Relaxed structures: F-43m TiNiSn(110) on P63/mmc SrIn2P2(10-10)

3 cells of TiNiSn(110) on 1 of SrIn2P2(10-10), with [1-10] along [1-210]; the film is strained by +1.1% and −1.4% in the plane and +0.3% along its normal. The learned potential PET-MAD placed the film on the substrate, for up to three pairs of terminations. DFT then relaxed up to 6 Å on each side of the interface, with the rest of the substrate held and the rest of the film rigid, and the same atoms of each slab alone.

The interface (28 In, 33 Ni, 28 P, 33 Sn, 14 Sr and 33 Ti atoms), relaxed in r2SCAN+rVV10:
169
Lattice="4.1076 0 0 0 17.8801 0 0 0 60.48" pbc="T T F"
In 0.003 14.798 6.538
In 4.106 12.035 6.555
P 2.053 10.722 7.206
P 2.055 16.114 7.189
Sr 4.106 0.213 8.434
Sr 4.107 8.73 8.435
P 2.052 1.941 9.571
P 2.054 7.002 9.567
In 2.051 12.015 9.627
In 2.054 14.823 9.619
In 4.105 3.091 10.687
In 0 5.859 10.684
P 4.105 10.882 10.756
P 0 15.947 10.755
Sr 2.051 8.865 11.949
Sr 2.053 0.072 11.952
P 0 1.946 13.142
P 0 6.994 13.142
In 0 12.021 13.142
In 0 14.8 13.142
In 2.054 3.081 14.328
In 2.054 5.859 14.328
P 2.054 10.886 14.328
P 2.054 15.934 14.328
Sr 0 0 15.513
Sr 0 8.94 15.513
P 2.054 1.946 16.699
P 2.054 6.994 16.699
In 2.054 12.021 16.699
In 2.054 14.8 16.699
In 0 3.081 17.885
In 0 5.859 17.885
P 0 10.886 17.885
P 0 15.934 17.885
Sr 2.054 0 19.071
Sr 2.054 8.94 19.071
P 0 1.946 20.256
P 0 6.994 20.256
In 0 12.021 20.256
In 0 14.8 20.256
In 2.054 3.081 21.442
In 2.054 5.859 21.442
P 2.054 10.886 21.442
P 2.054 15.934 21.442
Sr 0 0 22.628
Sr 0 8.94 22.628
P 2.054 1.946 23.814
P 2.054 6.994 23.814
In 2.054 12.021 23.814
In 2.054 14.8 23.814
In 0 3.081 24.999
In 0 5.859 24.999
P 0 10.886 24.999
P 0 15.934 24.999
Sr 2.053 9.024 26.339
Sr 2.053 17.827 26.281
P 0 6.984 27.281
In 4.105 11.998 27.288
P 4.105 2.001 27.426
In 4.105 14.866 27.39
In 2.051 3.312 28.366
In 2.054 6.235 28.67
P 2.051 11.157 28.694
P 2.051 15.819 28.787
Sr 4.103 17.853 30.042
In 2.049 8.775 30.084
Sr 4.101 13.156 30.329
In 4.1 4.281 30.766
P 2.046 2.425 30.954
P 4.102 9.851 31.463
Sn 2.046 0.697 32.948
Sn 2.046 6.819 32.919
Ti 2.046 3.862 33.003
Ni 4.1 5.309 33.043
Ti 2.047 9.809 32.969
Sn 2.047 12.828 32.971
Ti 2.046 15.696 33.022
Ni 4.1 17.082 33.042
Ni 4.101 11.307 33.067
Ti 4.1 0.804 35.019
Ni 2.046 2.294 34.986
Ti 4.1 6.81 35.031
Ni 2.046 8.298 35.043
Sn 4.1 3.796 35.06
Sn 4.1 9.792 35.097
Ti 4.1 12.769 35.085
Ni 2.046 14.248 35.101
Sn 4.1 15.714 35.113
Sn 2.046 0.85 37.125
Ti 2.046 3.81 37.132
Ni 4.1 5.286 37.138
Sn 2.046 6.8 37.129
Ti 2.046 9.775 37.154
Ni 4.1 11.256 37.167
Sn 2.046 12.758 37.16
Ti 2.046 15.74 37.162
Ni 4.1 17.233 37.161
Ti 4.099 0.829 39.229
Ni 2.047 2.315 39.229
Sn 4.1 3.818 39.229
Ti 4.099 6.789 39.229
Ni 2.047 8.275 39.229
Sn 4.1 9.778 39.229
Ti 4.099 12.749 39.229
Ni 2.047 14.236 39.229
Sn 4.1 15.739 39.229
Sn 2.046 0.838 41.319
Ti 2.046 3.809 41.319
Ni 4.101 5.295 41.319
Sn 2.046 6.798 41.319
Ti 2.046 9.769 41.319
Ni 4.101 11.255 41.319
Sn 2.046 12.758 41.319
Ti 2.046 15.729 41.319
Ni 4.101 17.215 41.319
Ti 4.099 0.829 43.408
Ni 2.047 2.315 43.408
Sn 4.1 3.818 43.408
Ti 4.099 6.789 43.408
Ni 2.047 8.275 43.408
Sn 4.1 9.778 43.408
Ti 4.099 12.749 43.408
Ni 2.047 14.236 43.408
Sn 4.1 15.739 43.408
Sn 2.046 0.838 45.498
Ti 2.046 3.809 45.498
Ni 4.101 5.295 45.498
Sn 2.046 6.798 45.498
Ti 2.046 9.769 45.498
Ni 4.101 11.255 45.498
Sn 2.046 12.758 45.498
Ti 2.046 15.729 45.498
Ni 4.101 17.215 45.498
Ti 4.099 0.829 47.588
Ni 2.047 2.315 47.588
Sn 4.1 3.818 47.588
Ti 4.099 6.789 47.588
Ni 2.047 8.275 47.588
Sn 4.1 9.778 47.588
Ti 4.099 12.749 47.588
Ni 2.047 14.236 47.588
Sn 4.1 15.739 47.588
Sn 2.046 0.84 49.678
Ti 2.046 3.808 49.655
Ni 4.102 5.296 49.656
Sn 2.046 6.8 49.678
Ti 2.046 9.768 49.655
Ni 4.102 11.257 49.656
Sn 2.046 12.76 49.678
Ti 2.046 15.728 49.655
Ni 4.102 17.217 49.656
Sn 4.099 3.808 51.717
Sn 4.099 9.768 51.717
Sn 4.099 15.728 51.717
Ti 4.102 0.836 51.788
Ni 2.047 2.324 51.762
Ti 4.102 6.796 51.788
Ni 2.047 8.284 51.762
Ti 4.102 12.756 51.788
Ni 2.047 14.244 51.762
Ti 2.045 3.907 53.716
Ni 4.1 5.356 53.705
Ti 2.045 9.867 53.716
Ni 4.1 11.316 53.705
Ti 2.045 15.827 53.716
Ni 4.1 17.276 53.705
Sn 2.045 0.91 53.987
Sn 2.045 6.87 53.987
Sn 2.045 12.83 53.987

The strained slab of F-43m TiNiSn(110) alone (33 Ni, 33 Sn and 33 Ti atoms), relaxed in r2SCAN+rVV10:
99
Lattice="4.1076 0 0 0 17.8801 0 0 0 34.56" pbc="T T F"
Sn 2.043 0.913 6.681
Sn 2.043 6.873 6.681
Sn 2.043 12.833 6.681
Ti 2.043 3.87 6.973
Ni 4.097 5.297 6.998
Ti 2.043 9.83 6.973
Ni 4.097 11.257 6.998
Ti 2.043 15.79 6.973
Ni 4.097 17.217 6.998
Ti 4.097 0.793 8.884
Ni 2.043 2.323 8.909
Ti 4.097 6.753 8.884
Ni 2.043 8.283 8.909
Ti 4.097 12.713 8.884
Ni 2.043 14.243 8.908
Sn 4.097 3.773 8.984
Sn 4.097 9.733 8.984
Sn 4.097 15.693 8.984
Sn 2.043 0.83 11
Ti 2.043 3.805 11.028
Ni 4.097 5.278 11.031
Sn 2.043 6.79 11
Ti 2.043 9.765 11.028
Ni 4.097 11.238 11.031
Sn 2.043 12.75 11
Ti 2.043 15.725 11.028
Ni 4.097 17.198 11.031
Ti 4.097 0.808 13.1
Ni 2.044 2.294 13.101
Sn 4.097 3.797 13.1
Ti 4.097 6.768 13.1
Ni 2.044 8.254 13.101
Sn 4.097 9.757 13.1
Ti 4.097 12.728 13.1
Ni 2.044 14.214 13.101
Sn 4.097 15.717 13.1
Sn 2.043 0.817 15.19
Ti 2.043 3.788 15.19
Ni 4.098 5.274 15.19
Sn 2.043 6.777 15.19
Ti 2.043 9.748 15.19
Ni 4.098 11.234 15.19
Sn 2.043 12.737 15.19
Ti 2.043 15.708 15.19
Ni 4.098 17.194 15.19
Ti 4.097 0.808 17.28
Ni 2.044 2.294 17.28
Sn 4.097 3.797 17.28
Ti 4.097 6.768 17.28
Ni 2.044 8.254 17.28
Sn 4.097 9.757 17.28
Ti 4.097 12.728 17.28
Ni 2.044 14.214 17.28
Sn 4.097 15.717 17.28
Sn 2.043 0.817 19.369
Ti 2.043 3.788 19.37
Ni 4.098 5.274 19.37
Sn 2.043 6.777 19.369
Ti 2.043 9.748 19.37
Ni 4.098 11.234 19.37
Sn 2.043 12.737 19.369
Ti 2.043 15.708 19.37
Ni 4.098 17.194 19.37
Ti 4.097 0.808 21.459
Ni 2.044 2.294 21.459
Sn 4.097 3.797 21.459
Ti 4.097 6.768 21.459
Ni 2.044 8.254 21.459
Sn 4.097 9.757 21.459
Ti 4.097 12.728 21.459
Ni 2.044 14.214 21.459
Sn 4.097 15.717 21.459
Sn 2.043 0.818 23.55
Ti 2.043 3.787 23.526
Ni 4.099 5.275 23.527
Sn 2.043 6.778 23.55
Ti 2.043 9.747 23.526
Ni 4.099 11.235 23.527
Sn 2.043 12.738 23.55
Ti 2.043 15.707 23.526
Ni 4.099 17.195 23.527
Ni 2.044 2.302 25.633
Sn 4.096 3.787 25.588
Ni 2.044 8.262 25.633
Sn 4.096 9.747 25.588
Ni 2.044 14.223 25.633
Sn 4.096 15.707 25.588
Ti 4.099 0.815 25.66
Ti 4.099 6.775 25.66
Ti 4.099 12.735 25.66
Ti 2.042 3.885 27.588
Ni 4.097 5.335 27.576
Ti 2.042 9.846 27.588
Ni 4.097 11.295 27.576
Ti 2.042 15.806 27.588
Ni 4.097 17.255 27.576
Sn 2.042 0.889 27.858
Sn 2.042 6.849 27.858
Sn 2.042 12.809 27.858
